Relaxed surfaces of Ni3S2Bi2 (I213)

Miller indices refer to the conventional cell with roughly a = 8.0 Å. A slab's termination, or an adsorbate's site, needn't be the most stable one. Unless it was free, the lattice is the bulk crystal's, which may come from another functional.

A (110) slab (16 Bi, 24 Ni and 16 S atoms), relaxed in RPBE with the first 22 atoms held:
56
Lattice="7.0585 0 0 -2.3528 13.3096 0 0 0 25.9865" pbc="T T F"
Bi -0.018 5.016 11.509
Bi 2.335 11.671 11.509
Bi 2.406 1.664 11.552
S 6.136 1.664 11.552
S 1.431 8.319 11.552
Bi 4.759 8.319 11.552
Ni 4.788 3.386 11.654
Ni 0.083 10.041 11.654
S 3.444 5.111 11.76
S -1.261 11.766 11.76
Ni 4.788 0.715 12.993
Ni 0.083 7.37 12.993
S 1.092 3.447 14.226
S 3.444 10.102 14.226
Ni 2.27 1.605 14.333
Ni 4.623 8.26 14.333
Bi 4.688 3.277 14.434
S 5.797 6.415 14.434
Bi -0.018 9.932 14.434
S 1.092 13.07 14.434
Bi 7.041 0.025 14.477
Bi 2.335 6.68 14.477
Ni 2.552 4.424 7.69
S 3.448 0.099 8.439
S 5.858 6.757 8.435
S 3.582 9.939 8.42
S 1.131 3.135 8.567
Bi 2.463 6.804 8.649
Bi 4.755 3.462 8.697
Bi 4.595 13.183 8.713
Ni 0.062 5.02 8.813
Bi -0.046 10.023 8.807
Ni 2.302 11.627 8.84
Ni 4.798 0.894 10.009
Ni 0.138 7.533 9.991
Ni 4.619 5.994 10.119
Ni -0.147 12.592 10.071
Ni 4.64 10.771 10.171
Ni 2.217 4.052 10.294
Ni 2.488 4.27 15.709
Ni -0.102 2.574 15.842
Ni 4.743 10.87 15.813
Ni 2.275 9.34 15.915
Ni 4.612 0.781 15.961
Ni -0.067 7.398 15.994
Ni 2.367 6.661 17.141
Bi 4.709 8.423 17.183
Bi 2.341 11.713 17.249
Ni 4.636 13.235 17.172
Bi 2.217 1.625 17.318
Bi 0.075 4.892 17.33
S 3.784 5.031 17.395
S 5.81 1.731 17.548
S 1.121 8.404 17.558
S -1.164 11.519 17.567
Ni 2.233 4.005 18.377

A (110) slab with O added as an adsorbate (16 Bi, 24 Ni, 1 O and 16 S atoms), relaxed in RPBE with the first 39 atoms held:
57
Lattice="7.0585 0 0 -2.3528 13.3096 0 0 0 25.9865" pbc="T T F"
Ni 2.233 4.005 6.359
S 5.81 1.731 7.189
S 1.121 8.404 7.179
S -1.164 11.519 7.17
S 3.784 5.031 7.341
Bi 2.217 1.625 7.419
Bi 0.075 4.892 7.406
Bi 2.341 11.713 7.487
Ni 2.367 6.661 7.595
Bi 4.709 8.423 7.554
Ni 4.636 13.235 7.564
Ni -0.067 7.398 8.743
Ni 4.612 0.781 8.775
Ni 2.275 9.34 8.821
Ni -0.102 2.574 8.894
Ni 4.743 10.87 8.924
Ni 2.488 4.27 9.028
Bi 7.041 0.025 10.259
Bi 4.688 3.277 10.302
S 5.797 6.415 10.302
Bi 2.335 6.68 10.259
Bi -0.018 9.932 10.302
S 1.092 13.07 10.302
Ni 2.27 1.605 10.404
Ni 4.623 8.26 10.404
S 1.092 3.447 10.51
S 3.444 10.102 10.51
Ni 4.788 0.715 11.743
Ni 0.083 7.37 11.743
S 3.444 5.111 12.976
S -1.261 11.766 12.976
Ni 4.788 3.386 13.083
Ni 0.083 10.041 13.083
Bi 2.406 1.664 13.184
S 6.136 1.664 13.184
Bi -0.018 5.016 13.227
S 1.431 8.319 13.184
Bi 4.759 8.319 13.184
Bi 2.335 11.671 13.227
Ni 2.252 4 14.426
Ni 4.694 5.98 14.588
Ni 4.641 10.801 14.588
Ni 4.783 0.91 14.716
Ni 0.009 7.592 14.67
Ni -0.147 12.58 14.67
Ni -0.168 4.883 15.915
Bi -0.041 10.046 15.938
Ni 2.316 11.661 15.896
Bi 4.573 3.46 16.043
Bi 4.601 13.243 16.006
S 1.093 3.117 16.097
Bi 2.688 7.175 16.086
S 3.443 0.114 16.294
S -1.174 6.76 16.309
S 3.646 10.027 16.417
Ni 2.312 4.609 17.033
O 2.762 6.119 17.916

A (110) slab with O added as an adsorbate (16 Bi, 24 Ni, 1 O and 16 S atoms), relaxed in RPBE with the first 39 atoms held:
57
Lattice="7.0585 0 0 -2.3528 13.3096 0 0 0 25.9865" pbc="T T F"
Ni 2.552 4.424 6.44
S 3.448 0.099 7.189
S 5.858 6.757 7.185
S 3.582 9.939 7.17
S 1.131 3.135 7.317
Bi 4.755 3.462 7.447
Bi 2.463 6.804 7.399
Bi 4.595 13.183 7.463
Ni 0.062 5.02 7.563
Bi -0.046 10.023 7.557
Ni 2.302 11.627 7.59
Ni 0.138 7.533 8.741
Ni 4.798 0.894 8.759
Ni -0.147 12.592 8.821
Ni 4.619 5.994 8.869
Ni 4.64 10.771 8.921
Ni 2.217 4.052 9.044
Bi 2.406 1.664 10.302
S 6.136 1.664 10.302
Bi -0.018 5.016 10.259
S 1.431 8.319 10.302
Bi 4.759 8.319 10.302
Bi 2.335 11.671 10.259
Ni 4.788 3.386 10.404
Ni 0.083 10.041 10.404
S 3.444 5.111 10.51
S -1.261 11.766 10.51
Ni 4.788 0.715 11.743
Ni 0.083 7.37 11.743
S 1.092 3.447 12.976
S 3.444 10.102 12.976
Ni 2.27 1.605 13.083
Ni 4.623 8.26 13.083
Bi 7.041 0.025 13.227
Bi 4.688 3.277 13.184
S 5.797 6.415 13.184
Bi 2.335 6.68 13.227
Bi -0.018 9.932 13.184
S 1.092 13.07 13.184
Ni 2.525 4.214 14.443
Ni -0.099 2.511 14.598
Ni 4.734 10.877 14.571
Ni 4.596 0.814 14.697
Ni -0.072 7.513 14.691
Ni 2.283 9.345 14.663
Ni 2.469 6.701 15.888
Bi 4.69 8.419 15.945
Ni 4.676 13.285 15.914
Bi 2.251 1.753 16.037
Bi 2.365 11.737 15.987
Bi -0.281 4.848 16.059
S 3.744 4.948 16.157
S 5.785 1.725 16.31
S 1.145 8.381 16.301
S -1.132 11.567 16.291
Ni 2.046 4.213 17.187
O 0.424 4.282 17.984

A (110) slab with CO added as an adsorbate (16 Bi, 1 C, 24 Ni, 1 O and 16 S atoms), relaxed in RPBE with the first 39 atoms held:
58
Lattice="7.0585 0 0 -2.3528 13.3096 0 0 0 25.9865" pbc="T T F"
Ni 2.552 4.424 6.44
S 3.448 0.099 7.189
S 5.858 6.757 7.185
S 3.582 9.939 7.17
S 1.131 3.135 7.317
Bi 4.755 3.462 7.447
Bi 2.463 6.804 7.399
Bi 4.595 13.183 7.463
Ni 0.062 5.02 7.563
Bi -0.046 10.023 7.557
Ni 2.302 11.627 7.59
Ni 0.138 7.533 8.741
Ni 4.798 0.894 8.759
Ni -0.147 12.592 8.821
Ni 4.619 5.994 8.869
Ni 4.64 10.771 8.921
Ni 2.217 4.052 9.044
Bi 2.406 1.664 10.302
S 6.136 1.664 10.302
Bi -0.018 5.016 10.259
S 1.431 8.319 10.302
Bi 4.759 8.319 10.302
Bi 2.335 11.671 10.259
Ni 4.788 3.386 10.404
Ni 0.083 10.041 10.404
S 3.444 5.111 10.51
S -1.261 11.766 10.51
Ni 4.788 0.715 11.743
Ni 0.083 7.37 11.743
S 1.092 3.447 12.976
S 3.444 10.102 12.976
Ni 2.27 1.605 13.083
Ni 4.623 8.26 13.083
Bi 7.041 0.025 13.227
Bi 4.688 3.277 13.184
S 5.797 6.415 13.184
Bi 2.335 6.68 13.227
Bi -0.018 9.932 13.184
S 1.092 13.07 13.184
Ni -0.09 2.601 14.61
Ni 2.393 4.188 14.585
Ni 4.752 10.878 14.557
Ni 4.635 0.767 14.704
Ni -0.054 7.455 14.696
Ni 2.285 9.326 14.662
Ni 2.349 6.641 15.891
Bi 4.718 8.451 15.927
Ni 4.667 13.248 15.921
Bi 2.266 1.6 15.99
Bi 0.026 4.993 15.952
Bi 2.363 11.706 16.003
S 3.765 4.996 16.177
S 5.825 1.732 16.297
S 1.128 8.401 16.31
S -1.145 11.522 16.31
Ni 2.167 4.045 17.259
C 1.355 3.49 18.714
O 0.867 3.15 19.71

A (110) slab with CO added as an adsorbate (16 Bi, 1 C, 24 Ni, 1 O and 16 S atoms), relaxed in RPBE with the first 39 atoms held:
58
Lattice="7.0585 0 0 -2.3528 13.3096 0 0 0 25.9865" pbc="T T F"
Ni 2.233 4.005 6.359
S 5.81 1.731 7.189
S 1.121 8.404 7.179
S -1.164 11.519 7.17
S 3.784 5.031 7.341
Bi 2.217 1.625 7.419
Bi 0.075 4.892 7.406
Bi 2.341 11.713 7.487
Ni 2.367 6.661 7.595
Bi 4.709 8.423 7.554
Ni 4.636 13.235 7.564
Ni -0.067 7.398 8.743
Ni 4.612 0.781 8.775
Ni 2.275 9.34 8.821
Ni -0.102 2.574 8.894
Ni 4.743 10.87 8.924
Ni 2.488 4.27 9.028
Bi 7.041 0.025 10.259
Bi 4.688 3.277 10.302
S 5.797 6.415 10.302
Bi 2.335 6.68 10.259
Bi -0.018 9.932 10.302
S 1.092 13.07 10.302
Ni 2.27 1.605 10.404
Ni 4.623 8.26 10.404
S 1.092 3.447 10.51
S 3.444 10.102 10.51
Ni 4.788 0.715 11.743
Ni 0.083 7.37 11.743
S 3.444 5.111 12.976
S -1.261 11.766 12.976
Ni 4.788 3.386 13.083
Ni 0.083 10.041 13.083
Bi 2.406 1.664 13.184
S 6.136 1.664 13.184
Bi -0.018 5.016 13.227
S 1.431 8.319 13.184
Bi 4.759 8.319 13.184
Bi 2.335 11.671 13.227
Ni 2.332 4.126 14.581
Ni 4.607 5.962 14.628
Ni 4.64 10.763 14.561
Ni 4.807 0.873 14.72
Ni 0.071 7.514 14.698
Ni -0.144 12.603 14.653
Ni 0.092 5.02 15.908
Bi -0.046 10.005 15.92
Ni 2.281 11.605 15.898
Bi 4.759 3.414 15.995
Bi 2.405 6.817 15.977
Bi 4.581 13.145 16.035
S 1.157 3.127 16.201
S 3.446 0.093 16.293
S 5.85 6.726 16.307
S 3.574 9.926 16.304
Ni 2.528 4.435 17.234
C 3.299 5.026 18.695
O 3.767 5.371 19.7

A (110) slab (16 Bi, 24 Ni and 16 S atoms), relaxed in RPBE with the first 39 atoms held:
56
Lattice="7.0585 0 0 -2.3528 13.3096 0 0 0 25.9865" pbc="T T F"
Ni 2.233 4.005 6.359
S 5.81 1.731 7.189
S 1.121 8.404 7.179
S -1.164 11.519 7.17
S 3.784 5.031 7.341
Bi 2.217 1.625 7.419
Bi 0.075 4.892 7.406
Bi 2.341 11.713 7.487
Ni 2.367 6.661 7.595
Bi 4.709 8.423 7.554
Ni 4.636 13.235 7.564
Ni -0.067 7.398 8.743
Ni 4.612 0.781 8.775
Ni 2.275 9.34 8.821
Ni -0.102 2.574 8.894
Ni 4.743 10.87 8.924
Ni 2.488 4.27 9.028
Bi 7.041 0.025 10.259
Bi 4.688 3.277 10.302
S 5.797 6.415 10.302
Bi 2.335 6.68 10.259
Bi -0.018 9.932 10.302
S 1.092 13.07 10.302
Ni 2.27 1.605 10.404
Ni 4.623 8.26 10.404
S 1.092 3.447 10.51
S 3.444 10.102 10.51
Ni 4.788 0.715 11.743
Ni 0.083 7.37 11.743
S 3.444 5.111 12.976
S -1.261 11.766 12.976
Ni 4.788 3.386 13.083
Ni 0.083 10.041 13.083
Bi 2.406 1.664 13.184
S 6.136 1.664 13.184
Bi -0.018 5.016 13.227
S 1.431 8.319 13.184
Bi 4.759 8.319 13.184
Bi 2.335 11.671 13.227
Ni 2.218 4.054 14.444
Ni 4.623 5.993 14.61
Ni 4.645 10.769 14.567
Ni 4.801 0.891 14.729
Ni 0.139 7.524 14.744
Ni -0.147 12.59 14.667
Ni 0.072 5.017 15.927
Bi -0.036 10.016 15.927
Ni 2.307 11.633 15.894
Bi 4.767 3.459 16.043
Bi 4.596 13.184 16.025
Bi 2.456 6.773 16.09
S 1.133 3.126 16.169
S 3.446 0.1 16.297
S 5.858 6.749 16.3
S 3.585 9.943 16.315
Ni 2.56 4.399 17.058
